Relaxed structures from a DFT study of randomly placed Cl atoms on N sites in Ta2N (P-3m1); 3.0 per 100 lattice sites, or 9% of the N sites

They can include metastable forms, forms that only their symmetry keeps from distorting, and reference structures, such as a clean host or a free molecule. Many lattices were held, and may come from another functional. Learned potentials proposed many of the starting structures, and made any amorphous part.

A periodic cell (6 Cl, 60 N and 132 Ta atoms), relaxed in PBEsol with the lattice free:
198
Lattice="6.1671 -5.345 9.7913 9.3095 10.7214 -0.02 -7.7281 7.997 9.7938" pbc="T T T"
Ta 0.072 1.807 1.076
Ta 6.226 7.127 1.127
Ta 7.929 9.776 1.072
Ta 4.669 4.461 1.216
Ta 7.976 11.567 3.034
Ta 9.69 8.913 3.289
Ta 5.787 8.735 3.382
Ta 1.707 0.958 3.582
Ta 0.169 3.646 3.584
Ta 3.141 3.58 3.641
Ta 6.199 3.57 3.629
Ta 1.557 6.238 3.624
Ta 4.607 6.176 3.608
Ta 7.724 6.152 3.569
Ta 4.684 0.924 3.66
Ta 2.977 8.84 3.651
Cl 7.777 8.361 4.643
Cl 4.932 13.278 4.635
Cl 6.279 10.811 4.755
N 3.145 0.016 4.917
N 1.594 2.682 4.885
N 4.671 2.696 4.895
N 7.74 2.697 4.889
N 3.087 5.342 4.9
N 6.174 5.341 4.866
N 0.026 5.362 4.92
N 9.271 5.36 4.854
N 1.478 7.977 4.934
N 4.507 7.951 4.932
N 10.87 8.048 4.885
N 2.977 10.638 4.936
Cl -1.658 2.48 4.973
Cl 9.084 10.73 5.035
Ta 3.143 1.791 6.146
Ta 6.214 1.795 6.135
Ta 7.731 4.482 6.108
Ta 9.314 7.113 6.115
Ta 12.423 7.153 6.078
Ta 1.691 -0.964 6.204
Ta 4.688 -0.889 6.154
Ta 4.633 4.442 6.15
Ta 1.554 4.486 6.168
Ta -1.552 4.603 6.241
Ta -0.03 7.121 6.2
Ta 3.014 7.084 6.191
Ta 6.039 7.065 6.162
Ta 4.437 9.704 6.239
Ta 1.466 9.751 6.173
Ta 2.985 12.409 6.178
Ta 4.649 15.25 6.207
Ta 0.248 1.998 6.435
Ta 7.392 9.641 6.655
Ta 5.903 12.524 6.701
Ta 10.574 6.45 8.305
Ta 14.133 6.362 8.378
Ta 3.095 -1.755 8.525
Ta 6.256 -1.713 8.503
Ta 4.661 0.94 8.521
Ta 7.769 0.934 8.506
Ta 6.18 3.608 8.544
Ta 9.255 3.596 8.477
Ta -4.582 6.201 8.533
Ta 7.651 6.34 8.495
Ta -3.031 8.906 8.526
Ta -1.498 11.547 8.517
Ta 1.58 11.549 8.532
Ta 0.066 14.169 8.498
Ta 3.192 14.197 8.511
Ta 1.535 0.897 8.612
Ta 3.08 3.576 8.568
Ta -1.526 6.232 8.598
Ta 1.531 6.227 8.591
Ta 4.611 6.26 8.559
Ta 0.011 8.895 8.572
Ta 3.063 8.901 8.595
Ta 9.244 8.995 8.621
Ta -3.074 3.55 8.721
Ta -0.006 3.567 8.666
Ta 6.107 8.936 8.733
Ta 4.639 11.555 8.736
Ta 7.723 11.61 8.717
Cl 12.302 5.4 9.581
N 4.693 -2.624 9.685
N 7.829 -2.619 9.725
N 6.27 0.065 9.737
N 10.817 2.645 9.675
N 9.221 5.407 9.684
N 10.856 8.061 9.73
N -1.509 13.307 9.746
N 0.069 15.957 9.68
N 3.17 16.009 9.719
N 3.139 0.034 9.757
N 9.304 0.015 9.758
N 4.639 2.677 9.79
N 7.742 2.701 9.757
N 3.081 5.338 9.816
N 6.174 5.372 9.785
N -4.551 8.035 9.756
N -1.539 8.019 9.819
N 1.522 8.002 9.83
N -3.05 10.682 9.776
N 0.015 10.678 9.797
N 1.594 13.32 9.767
N -1.534 2.685 9.925
N 1.576 2.665 9.85
N -3.097 5.385 9.865
N 0.003 5.372 9.861
N 4.555 7.981 9.876
N 7.679 8.043 9.863
N 3.029 10.66 9.871
N 9.296 10.748 9.864
N 4.65 13.394 9.908
N 6.174 10.7 9.955
Ta 4.717 -0.846 10.91
Ta -6.131 7.137 10.917
Ta 1.594 15.13 10.947
Ta 7.772 -0.87 11.007
Ta 6.221 1.803 11.013
Ta 9.303 1.795 10.983
Ta 4.641 4.436 11.029
Ta 10.687 4.385 10.959
Ta 7.739 4.484 10.998
Ta 9.3 7.171 10.953
Ta 12.469 7.351 10.99
Ta -4.599 9.801 11.031
Ta -1.54 9.793 11.049
Ta 10.866 9.85 10.978
Ta 0.014 12.459 11.032
Ta 0.02 1.789 11.106
Ta 3.124 1.758 11.076
Ta 1.554 4.445 11.078
Ta -1.545 4.479 11.098
Ta -3.081 7.145 11.071
Ta -0.005 7.13 11.081
Ta 3.049 7.095 11.076
Ta 6.153 7.107 11.073
Ta 1.512 9.786 11.079
Ta 4.596 9.78 11.11
Ta 7.75 9.819 11.095
Ta 3.09 12.476 11.081
Ta 6.211 12.501 11.107
Ta 4.646 15.196 11.084
Ta 3.319 -1.452 13.095
Ta 10.464 5.95 13.155
Ta 3.091 3.566 13.448
Ta 6.145 3.562 13.424
Ta 4.616 6.232 13.434
Ta 7.644 6.231 13.432
Ta 6.169 8.915 13.435
Ta 9.173 8.959 13.394
Ta 1.556 11.57 13.437
Ta 3.127 14.247 13.442
Ta 1.541 0.887 13.48
Ta 4.685 0.928 13.457
Ta 0.011 3.557 13.463
Ta -4.561 6.248 13.465
Ta -1.516 6.238 13.461
Ta 1.551 6.236 13.454
Ta 0.01 8.915 13.459
Ta 3.092 8.905 13.451
Ta 4.652 11.587 13.453
Ta 7.749 11.6 13.453
Ta 6.23 14.27 13.453
N 3.076 -0.005 14.721
N -1.53 2.655 14.698
N 1.556 2.669 14.698
N 4.631 2.684 14.71
N -3.048 5.334 14.705
N 0.024 5.341 14.689
N 3.095 5.333 14.682
N 6.143 5.322 14.689
N -1.527 8.016 14.694
N 1.553 8.014 14.683
N 4.644 7.994 14.665
N 7.705 8.017 14.671
N 3.096 10.695 14.671
N 6.204 10.688 14.673
N 9.297 10.694 14.673
N 4.672 13.373 14.66
Ta 0.004 1.768 15.928
Ta 3.086 1.796 15.944
Ta -1.517 4.434 15.925
Ta 1.556 4.445 15.922
Ta 4.616 4.443 15.942
Ta 0.024 7.115 15.924
Ta 3.101 7.116 15.905
Ta 6.158 7.11 15.91
Ta 1.561 9.795 15.908
Ta 4.643 9.789 15.88
Ta 7.743 9.797 15.903
Ta 3.111 12.479 15.872
Ta 6.211 12.478 15.888
Ta 4.696 11.331 18.165
Ta 0.093 3.567 18.288
Ta 1.613 6.246 18.291
Ta 3.11 8.853 18.283
Ta 7.798 11.549 18.274
N -1.468 2.657 19.446

A periodic cell (6 Cl, 60 N and 132 Ta atoms), relaxed in PBEsol with the lattice free:
198
Lattice="6.155 -5.3415 9.6925 9.4402 10.7651 -0.0854 -7.8141 7.9497 9.7354" pbc="T T T"
Ta 0.151 1.852 1.06
Ta 4.764 4.508 1.142
Ta 6.328 7.204 1.111
Ta 8.115 9.855 1.151
Ta 8.45 11.879 3.216
Ta 9.851 9.145 3.292
Ta 5.77 8.718 3.412
Ta 1.824 1.016 3.542
Ta 3.276 3.628 3.527
Ta 0.28 3.691 3.536
Ta 7.786 6.175 3.491
Ta 4.79 0.939 3.572
Ta 6.296 3.602 3.554
Ta 4.659 6.188 3.551
Ta 1.604 6.26 3.564
Ta 2.963 8.846 3.597
Cl 6.477 10.886 4.299
Cl 5.073 13.458 4.352
Cl 7.888 8.365 4.498
N 3.271 0.041 4.821
N 4.762 2.714 4.8
N 1.793 2.777 4.775
N 0.076 5.406 4.85
N 3.127 5.351 4.829
N 6.244 5.361 4.796
N 9.367 5.449 4.775
N 11.029 8.128 4.789
N 4.444 7.92 4.895
N 1.469 7.982 4.879
N 2.873 10.603 4.89
Cl -1.792 2.389 5.269
Cl 9.08 10.641 5.258
Ta 6.304 1.821 6.037
Ta 7.833 4.546 6.015
Ta 9.465 7.202 6.041
Ta 12.573 7.209 5.967
Ta 1.789 -0.882 6.117
Ta 4.765 -0.88 6.073
Ta 3.251 1.814 6.063
Ta 1.601 4.507 6.097
Ta 4.694 4.463 6.056
Ta -1.494 4.601 6.147
Ta -0.051 7.123 6.138
Ta 2.979 7.068 6.149
Ta 6.023 7.081 6.096
Ta 1.401 9.736 6.137
Ta 2.933 12.374 6.099
Ta 4.72 15.215 6.094
Ta 0.408 1.978 6.212
Ta 4.364 9.678 6.159
Ta 7.16 9.667 6.418
Ta 5.705 12.306 6.394
Ta 10.694 6.376 8.243
Ta 14.24 6.408 8.255
Ta 6.277 -1.708 8.401
Ta 4.664 0.922 8.425
Ta 7.812 0.956 8.385
Ta 6.186 3.601 8.43
Ta 9.303 3.615 8.379
Ta 7.694 6.31 8.398
Ta -3.069 8.868 8.446
Ta 9.305 8.976 8.434
Ta -1.507 11.554 8.441
Ta 0.075 14.219 8.431
Ta 3.193 14.209 8.406
Ta 3.059 -1.797 8.461
Ta 1.485 0.845 8.509
Ta -0.071 3.502 8.531
Ta 3.047 3.539 8.469
Ta -4.667 6.151 8.467
Ta -1.582 6.174 8.503
Ta 1.496 6.195 8.521
Ta 4.605 6.234 8.47
Ta -0.023 8.869 8.509
Ta 3.043 8.875 8.521
Ta 1.565 11.549 8.468
Ta 7.753 11.584 8.498
Ta 6.263 14.237 8.482
Ta 6.113 8.895 8.63
Ta 4.625 11.522 8.613
N 4.705 -2.625 9.61
N 7.886 -2.595 9.58
N 6.318 0.079 9.603
N 9.373 0.059 9.617
N 7.776 2.716 9.638
N 10.885 2.713 9.581
N 9.257 5.413 9.593
Cl 12.466 5.445 9.6
N 10.928 8.073 9.587
N 0.073 16.03 9.619
N 3.212 16.022 9.607
N 3.115 0.01 9.654
N 1.529 2.631 9.734
N 4.641 2.671 9.67
N -3.153 5.296 9.74
N -0.051 5.301 9.746
N 3.057 5.302 9.711
N 6.178 5.361 9.671
N -4.593 7.997 9.663
N -1.578 7.97 9.721
N 1.489 7.976 9.745
N 7.733 8.039 9.703
N -3.058 10.664 9.669
N 0.002 10.67 9.705
N 9.361 10.73 9.672
N -1.497 13.344 9.653
N 1.609 13.355 9.673
N 4.689 13.368 9.733
N -1.615 2.618 9.781
N 4.534 7.958 9.77
N 3.02 10.648 9.774
N 6.211 10.689 9.781
Ta 4.74 -0.822 10.768
Ta 9.362 1.828 10.849
Ta 9.359 7.2 10.828
Ta 10.969 9.86 10.83
Ta 7.83 -0.839 10.852
Ta 3.101 1.749 10.937
Ta 6.241 1.811 10.878
Ta 4.634 4.422 10.914
Ta 10.732 4.445 10.882
Ta 7.752 4.497 10.866
Ta -6.157 7.099 10.857
Ta 6.168 7.111 10.926
Ta 12.595 7.408 10.888
Ta -4.61 9.78 10.906
Ta -1.552 9.773 10.931
Ta 7.81 9.822 10.916
Ta 0.024 12.473 10.908
Ta 3.116 12.482 10.946
Ta 6.269 12.486 10.923
Ta 1.633 15.165 10.866
Ta 4.726 15.171 10.904
Ta -0.04 1.736 10.964
Ta -1.603 4.409 10.969
Ta 1.512 4.406 10.961
Ta -3.122 7.086 10.951
Ta -0.045 7.084 10.973
Ta 3.038 7.069 10.958
Ta 1.506 9.771 10.968
Ta 4.614 9.773 10.969
Ta 3.579 -1.547 13.018
Ta 10.399 6.06 13.153
Ta 9.127 8.918 13.23
Ta 1.505 0.795 13.348
Ta 4.696 0.932 13.284
Ta -0.055 3.5 13.335
Ta 3.037 3.537 13.316
Ta 6.105 3.552 13.293
Ta -4.604 6.216 13.34
Ta -1.561 6.188 13.336
Ta 1.51 6.206 13.325
Ta 4.578 6.231 13.301
Ta 7.583 6.224 13.28
Ta 0.003 8.891 13.331
Ta 3.076 8.913 13.31
Ta 6.146 8.923 13.283
Ta 1.557 11.587 13.307
Ta 4.664 11.602 13.298
Ta 7.789 11.593 13.273
Ta 3.141 14.286 13.305
Ta 6.276 14.267 13.273
N 1.497 2.608 14.534
N -0.022 5.291 14.549
N 3.051 5.318 14.537
N 6.096 5.324 14.549
N 1.541 8.002 14.541
N 4.618 8.01 14.518
N 7.651 8.021 14.521
N 0.019 10.686 14.546
N 3.107 10.699 14.522
N 6.231 10.703 14.507
N 9.358 10.684 14.474
N 4.708 13.386 14.489
N 3.058 -0.052 14.565
N -1.608 2.606 14.571
N 4.581 2.672 14.564
N -3.109 5.283 14.581
N -1.543 7.978 14.555
Ta 4.665 9.815 15.728
Ta 7.789 9.805 15.723
Ta 3.142 12.496 15.702
Ta 6.262 12.486 15.709
Ta -0.055 1.717 15.776
Ta 3.04 1.756 15.777
Ta -1.571 4.387 15.789
Ta 1.514 4.401 15.764
Ta 4.563 4.429 15.788
Ta 0.003 7.079 15.763
Ta 3.075 7.111 15.75
Ta 6.114 7.122 15.758
Ta 1.567 9.801 15.75
Ta 4.639 11.41 18.008
Ta 0.019 3.527 18.132
Ta 1.574 6.23 18.112
Ta 3.098 8.875 18.112
Ta 7.797 11.582 18.104
N -1.551 2.64 19.345

A periodic cell (6 Cl, 60 N and 132 Ta atoms), relaxed in PBEsol with the lattice free:
198
Lattice="10.8417 8.0432 -0.0107 -4.6643 8.055 9.7405 7.7513 -8.0654 9.7346" pbc="T T T"
Ta 7.769 4.475 1.242
Ta 9.299 7.14 1.252
Ta 2.932 1.604 1.366
Ta 4.729 4.671 1.379
Ta 3.099 -1.771 3.614
Ta 1.533 0.888 3.64
Ta 4.636 0.89 3.624
Ta 7.741 0.897 3.609
Ta -0.01 3.542 3.639
Ta 6.198 3.557 3.637
Ta 9.271 3.576 3.628
Ta 7.752 6.247 3.621
Ta 10.831 6.273 3.626
Ta 9.296 8.929 3.614
Ta 3.102 3.526 3.662
Ta 4.662 6.195 3.67
Ta 6.208 8.935 3.675
N 4.64 -2.676 4.837
N 6.2 0.005 4.84
N 7.737 2.669 4.844
N 10.866 2.688 4.83
N 12.434 5.381 4.844
N 3.082 0.01 4.855
N 4.665 2.646 4.873
N 1.541 2.652 4.878
N -0.011 5.335 4.873
N 3.081 5.31 4.856
N 6.237 5.336 4.877
N 9.289 5.374 4.854
N 7.778 8.025 4.866
N 10.817 8.035 4.869
N 4.677 8.056 4.931
N 9.307 10.706 4.86
Ta 6.2 -3.572 6.046
Ta 7.75 -0.899 6.049
Ta 10.865 4.479 6.036
Ta 4.659 -0.867 6.069
Ta 0.004 1.771 6.119
Ta 3.109 1.771 6.111
Ta 6.209 1.777 6.097
Ta 9.275 1.778 6.055
Ta 1.534 4.445 6.09
Ta 4.678 4.429 6.079
Ta -1.567 4.453 6.094
Ta 7.776 4.452 6.089
Ta -0.156 7.074 6.147
Ta 6.275 7.106 6.122
Ta 9.3 7.133 6.123
Ta 12.387 7.168 6.093
Ta 7.78 9.818 6.104
Ta 13.964 4.679 6.225
Ta 3.29 6.984 6.198
Ta 12.175 1.723 6.271
Ta 4.866 9.737 6.291
Ta 5.996 -1.71 8.341
Ta 9.557 3.66 8.308
Ta 7.704 -4.688 8.366
Ta 9.466 -1.759 8.362
Ta 7.738 0.673 8.391
Ta 5.992 3.65 8.386
Ta -0.038 8.694 8.441
Ta 3.069 -1.774 8.529
Ta 12.435 -1.802 8.493
Ta 17.038 0.846 8.53
Ta 1.539 0.886 8.484
Ta 4.61 0.907 8.521
Ta 10.87 0.896 8.543
Ta 13.96 0.901 8.505
Ta -0.022 3.564 8.485
Ta 3.045 3.582 8.477
Ta 12.443 3.585 8.528
Ta 15.506 3.581 8.516
Ta -1.595 6.205 8.496
Ta 1.537 6.234 8.489
Ta 7.753 6.232 8.499
Ta 4.645 6.271 8.512
Ta 10.872 6.275 8.481
Ta 6.202 8.921 8.529
Ta 9.285 8.931 8.495
Ta 4.653 11.63 8.527
Ta 7.727 11.606 8.476
Ta 6.16 14.294 8.474
Ta 3.091 8.932 8.561
N 9.303 -5.407 9.717
N 10.897 -2.8 9.692
N 3.061 0.017 9.749
N 6.192 -0.028 9.743
N 9.274 -0.029 9.722
N 12.454 -0.015 9.708
N 1.529 2.683 9.717
N 4.587 2.704 9.726
Cl 7.801 2.733 9.662
N 10.876 2.691 9.737
N 13.984 2.68 9.746
N -0.021 5.343 9.719
N 9.311 5.309 9.709
N 3.093 5.366 9.726
N 6.21 5.353 9.731
N -1.617 7.979 9.746
N 1.533 8.02 9.749
N 4.651 8.041 9.746
N 7.77 8.02 9.724
N 10.856 8.041 9.719
Cl -0.081 10.749 9.736
N 6.199 10.718 9.732
N 9.279 10.717 9.698
N 4.628 13.44 9.743
N 7.696 13.383 9.717
N 6.179 16.044 9.747
N 6.185 -5.383 9.762
N 4.658 -2.682 9.76
Cl 7.705 -2.686 9.764
N 13.977 -2.604 9.768
N 15.487 -0.011 9.752
N 12.385 5.377 9.752
N 3.128 10.718 9.784
Ta 10.877 -0.939 10.855
Ta 12.443 1.78 10.938
Ta -1.566 4.442 10.936
Ta 1.533 4.466 10.948
Ta 9.315 7.151 10.93
Ta 7.754 9.817 10.941
Ta 10.829 9.829 10.927
Ta 7.733 -6.298 10.953
Ta 4.627 -0.903 10.962
Ta 13.959 -0.851 11.019
Ta 6.037 1.739 11.038
Ta 3.055 1.801 10.958
Ta 15.486 1.759 10.996
Ta 4.648 4.472 10.96
Ta 10.849 4.464 10.984
Ta 13.924 4.458 10.97
Ta -3.147 7.091 10.988
Ta -0.019 7.12 10.956
Ta 3.097 7.131 10.96
Ta 6.203 7.166 10.959
Ta 12.384 7.158 10.983
Ta 4.676 9.827 10.978
Ta 6.177 12.496 10.96
Ta 6.018 -3.708 11.136
Ta 9.502 -3.709 11.068
Ta 7.762 -0.663 11.128
Ta 9.49 1.717 11.08
Ta 7.753 4.656 11.117
Ta 1.683 9.744 11.06
Ta 10.999 0.532 13.038
Ta 0.124 3.682 13.225
Ta 9.302 8.758 13.197
Ta 7.578 11.749 13.214
Ta 9.284 -1.971 13.314
Ta 4.589 0.885 13.344
Ta 7.574 0.954 13.3
Ta 3.07 3.594 13.334
Ta 12.484 3.633 13.298
Ta 9.128 3.702 13.323
Ta 1.529 6.287 13.341
Ta 4.596 6.286 13.32
Ta 6.188 -1.82 13.4
Ta 1.534 0.903 13.363
Ta 15.49 3.544 13.406
Ta 6.112 3.617 13.357
Ta 13.937 6.235 13.35
Ta 7.695 6.299 13.381
Ta 10.844 6.252 13.386
Ta 6.188 8.96 13.352
N 7.641 2.744 14.542
N 4.626 -2.694 14.616
N 3.082 -0.04 14.585
N 6.129 -0.018 14.587
N 1.526 2.69 14.575
N 4.588 2.69 14.557
N 13.924 2.655 14.62
N 12.399 5.348 14.599
N 3.065 5.381 14.551
N 6.131 5.413 14.563
N 9.257 5.43 14.608
N 4.633 8.045 14.571
N 7.755 8.129 14.607
N 10.832 8.076 14.601
Cl 9.263 10.707 14.624
Cl 10.787 2.459 14.658
Cl 9.372 0.212 14.789
Ta 4.608 -0.911 15.848
Ta 3.096 1.782 15.81
Ta 6.113 1.785 15.784
Ta 13.928 4.447 15.838
Ta 4.598 4.5 15.777
Ta 7.683 4.559 15.807
Ta 12.4 7.143 15.825
Ta 6.158 7.176 15.822
Ta 9.274 7.214 15.835
Ta 10.811 4.638 15.885
Ta 11.04 9.753 15.979
Ta 8.906 2.129 16.195
Ta 5.989 3.61 18.042
Ta 4.615 0.829 18.249
Ta 10.858 6.287 18.233
Ta 9.495 3.689 18.253

A periodic cell (6 Cl, 60 N and 132 Ta atoms), relaxed in PBEsol with the lattice free:
198
Lattice="-6.1854 5.3632 9.7492 -10.8342 -8.045 -4.879 3.1022 -10.7351 9.759" pbc="T T T"
Ta -12.378 -7.168 -1.27
Ta -10.846 -9.835 -1.218
Ta -9.294 -7.151 -1.219
Ta -7.751 -4.506 -1.218
Ta -4.638 -4.491 -1.197
N -9.313 -10.737 0.011
N -10.855 -8.043 0
N -7.744 -8.036 0.011
N -12.377 -5.395 -0.034
N -9.314 -5.363 -0.008
N -6.198 -5.378 0.009
N -4.627 -2.672 0.019
Ta -7.783 -11.596 1.236
Ta -9.3 -8.935 1.218
Ta -10.849 -6.258 1.222
Ta -7.756 -6.249 1.223
Ta -4.663 -6.234 1.249
Ta -9.316 -3.594 1.214
Ta -6.194 -3.575 1.208
Ta -3.104 -3.595 1.246
Ta -1.531 -0.904 1.228
Ta -6.205 -8.924 1.252
Ta -4.492 -0.989 1.366
Ta -9.293 -7.34 3.497
Ta -10.991 -4.363 3.504
Ta -7.555 -4.357 3.499
Ta -13.765 -4.335 3.469
Ta -9.275 -12.531 3.61
Ta -10.83 -9.874 3.629
Ta -7.728 -9.855 3.61
Ta -12.389 -7.153 3.643
Ta -6.184 -7.135 3.623
Ta -4.599 -4.465 3.63
Ta -3.07 -1.79 3.643
Ta -7.747 -15.195 3.671
Ta -6.224 -12.515 3.683
Ta -4.653 -9.815 3.667
Ta -3.086 -7.131 3.658
Ta -1.55 -4.469 3.662
Ta -9.278 -1.829 3.698
Ta -6.15 -1.769 3.673
Ta -4.622 0.888 3.658
N -10.818 -8.068 4.839
N -7.732 -8.028 4.841
N -6.201 -16.086 4.886
N -10.807 -13.415 4.855
N -7.764 -13.407 4.893
N -4.652 -13.412 4.871
N -9.264 -10.76 4.853
N -6.215 -10.71 4.876
N -3.091 -10.715 4.871
N -4.642 -8.026 4.871
N -1.546 -8.021 4.876
Cl -15.449 -5.352 4.866
N -12.418 -5.375 4.872
N -6.173 -5.359 4.866
N -0.021 -5.368 4.898
Cl -9.296 -5.345 4.87
N -3.098 -5.349 4.901
N -13.976 -2.689 4.891
N -10.828 -2.714 4.928
N -7.718 -2.695 4.897
N -4.593 -2.694 4.869
N -1.54 -2.684 4.895
N -9.296 0.043 4.904
N -6.161 0.005 4.884
N -3.067 -0.01 4.876
Ta -7.753 -16.968 6.106
Ta -9.288 -14.306 6.129
Ta -6.219 -14.307 6.112
Ta -10.823 -11.636 6.071
Ta -7.743 -11.618 6.129
Ta -4.643 -11.608 6.07
Ta -12.372 -8.992 6.059
Ta -9.261 -8.957 6.057
Ta -6.185 -8.941 6.088
Ta -3.095 -8.924 6.08
Ta -0.008 -8.914 6.095
Ta -4.616 -6.258 6.123
Ta -1.549 -6.257 6.133
Ta 1.526 -6.261 6.129
Ta -12.401 -3.597 6.095
Ta -6.166 -3.567 6.097
Ta -3.087 -3.569 6.135
Ta -0.003 -3.579 6.123
Ta -13.947 -0.876 6.112
Ta -7.685 -0.884 6.118
Ta -4.624 -0.906 6.099
Ta -1.544 -0.895 6.136
Ta -10.83 -0.849 6.129
Ta -6.142 1.779 6.095
Ta -3.085 1.776 6.095
Ta -3.283 -14.355 6.242
Ta -1.549 -11.474 6.174
Ta -10.983 -6.406 6.209
Ta -7.564 -6.35 6.207
Ta -13.767 -6.407 6.266
Ta -15.499 -3.365 6.27
Ta -9.278 -3.368 6.257
Ta -10.661 -9.731 8.34
Ta -4.804 -9.726 8.323
Ta -3.058 -12.71 8.41
Ta -1.386 -9.773 8.39
Ta -9.252 -7.319 8.447
Ta -11.035 -4.367 8.404
Ta -7.532 -4.398 8.4
Ta -4.647 0.676 8.373
Ta -6.384 3.675 8.359
Ta -10.821 -15.235 8.509
Ta -7.728 -15.231 8.479
Ta -9.283 -12.533 8.487
Ta -6.161 -12.536 8.485
Ta -7.718 -9.851 8.523
Ta -3.078 -7.164 8.507
Ta -6.179 -7.141 8.547
Ta 0.02 -7.145 8.513
Ta -13.974 -4.459 8.54
Ta -4.601 -4.469 8.499
Ta -1.53 -4.481 8.493
Ta -12.408 -1.772 8.504
Ta -6.177 -1.803 8.518
Ta -3.075 -1.823 8.517
Ta -0.005 -12.506 8.565
Ta 1.546 -9.817 8.558
Ta -12.385 -7.155 8.58
Ta -15.498 -7.145 8.553
Ta -9.285 -1.794 8.554
Ta -7.727 0.886 8.566
N -7.71 -13.457 9.687
N -10.842 -13.385 9.721
N -4.633 -13.401 9.744
N -6.131 -10.759 9.722
N -9.316 -10.747 9.717
N -4.58 -8.082 9.748
N -1.543 -8.08 9.744
N -3.055 -5.354 9.724
N -1.535 -2.716 9.722
N -3.115 -0.005 9.737
N -6.186 5.347 9.747
Cl -12.327 -10.749 9.764
Cl -3.177 -10.708 9.8
N -0.033 -10.727 9.782
N -13.947 -8.069 9.773
N -10.829 -8.082 9.771
N -7.717 -8.064 9.755
N 1.54 -8.033 9.77
N -6.163 -5.354 9.763
N -12.398 -5.337 9.767
Cl -9.287 -5.307 9.76
N -10.856 -2.67 9.755
N -7.731 -2.701 9.763
N -4.633 -2.706 9.751
N -9.287 0.007 9.776
N -6.165 -0.001 9.769
N -7.693 2.669 9.774
Ta -9.264 -14.33 10.91
Ta -7.728 -11.674 10.916
Ta -6.142 -8.974 10.942
Ta -9.278 -8.962 10.963
Ta -0.001 -8.94 10.998
Ta -4.589 -6.229 10.957
Ta -1.522 -6.239 10.961
Ta -6.179 -3.582 11
Ta -3.077 -3.584 10.969
Ta -7.734 -0.891 11.003
Ta -4.633 -0.921 10.976
Ta -12.408 -8.765 11.135
Ta -7.569 -6.374 11.095
Ta -10.989 -6.348 11.102
Ta -9.3 -3.35 11.139
Ta -6.335 1.68 11.15
Ta -10.607 -11.75 11.16
Ta -4.855 -11.778 11.187
Ta -3.063 -8.711 11.174
Ta -7.718 -10.161 13.166
Ta -5.996 -7.002 13.246
Ta -1.54 -4.67 13.218
Ta -9.421 -7.058 13.318
Ta -3.238 -1.679 13.261
Ta -12.396 -12.508 13.418
Ta -9.277 -12.541 13.443
Ta -10.82 -9.846 13.425
Ta -4.631 -9.839 13.44
Ta -3.058 -7.167 13.445
Ta -7.739 -4.456 13.411
Ta -4.605 -4.437 13.393
Ta -6.204 -1.77 13.394
N -9.254 -10.711 14.648
Cl -7.645 -8.202 14.582
N -4.65 -8.054 14.638
N -1.511 -8.063 14.631
N -6.193 -5.341 14.618
N -3.07 -5.3 14.637
N -4.61 -2.658 14.627
Ta -4.645 -6.266 15.839
Ta -1.528 -6.25 15.822
Ta -3.264 -3.657 16.024
Ta -5.949 -9.034 16.087
